Computed properties of SrCoF6 (R-3m)

This crystal was modelled from BaCoF6 (R-3m; itself a constructed crystal) by replacing Ba by Sr.

Method
r2SCAN: meta-GGA DFT (our DFT code), gave the structure
HISS: hybrid DFT (our DFT code), at the r2SCAN geometry
PBEsol: plane-wave DFT (our DFT code), relaxed for itself
PET-OMat-S: machine-learned potential, relaxed for itself

Computing times, on virtual CPUs of a shared AMD EPYC server
Method | k-points | One run
r2SCAN (our DFT code) | 8×8×8 | 87 s on 1 CPU
r2SCAN (VASP) | 8×8×8 | not given
PBEsol (our DFT code) | 8×8×8 | 40 s on 1 CPU
r2SCAN+rVV10 (our DFT code) | 8×8×8 | 40 s on 1 CPU
TASK (VASP) | 8×8×8 | not given
HSE06 (our DFT code) | 7×7×7 | 56 s on 8 CPUs
HISS (our DFT code) | 4×4×4 | 45 s on 2 CPUs
PET-OMat-S | n/a | under 1 s on 1 CPU
One run is the wall time to compute the 8-atom cell from scratch, at fixed geometry with those k-points, plus any analysis of its bands, orbitals and charges, which differs between methods.

HISS is a doubly range-separated hybrid on PBE, with exact exchange only at middle range. The density of states is a broadened average over interpolated bands, and can be 20% or more from the value at the Fermi level itself. Bulk SrCoF6 was computed with parallel spins. At its relaxed geometry under PBEsol, the lower of two antiparallel starts ends within 15 meV per magnetic atom, so the true order is left open. That test may not hold for r2SCAN, which finds much larger moments. A review of the runs doubts the band gap and spin moment per atom from HISS (our DFT code), as the run may have ended in a false, metastable or unconverged electronic or spin state.

Structure
The crystal is trigonal, R-3m (No. 166, hexagonal axes), with a = 7.131 Å, c = 6.866 Å. Its sites are F 18h (0.2143, 0.4285, 0.004); Co 3b (0, 0, 1/2); Sr 3a (0, 0, 0).

Properties
Property | Method and value
Band gap (eV) | r2SCAN gives 0.73, HISS gives 0.00, PBEsol gives 0.00
Formation energy (eV/atom) | r2SCAN gives −2.768
Spin moment per atom (μB) | r2SCAN gives 0.62, HISS gives 0.38, PBEsol gives 0.12
Volume per atom (Å³) | r2SCAN gives 12.60, PET-OMat-S gives 12.79
Bulk modulus (GPa) | PET-OMat-S gives 50
Density of states at E_F (states/eV per atom) | PBEsol gives 0.77

In r2SCAN the valence edge is mainly F p and Co d; the conduction edge is mainly Co d. In VASP, r2SCAN gives a band gap of 0.63 eV. TASK in the program VASP disagrees on the band gap, giving 1.04 eV. Local-orbital PBEsol in the program CP2K has no result, as it didn't converge within the allowed steps. PBEsol+DMFT in the program w2dynamics has no result, as it moved more charge than its fixed density allows.

Stability
At 0 K, PBEsol finds a vibration that is very soft or unstable.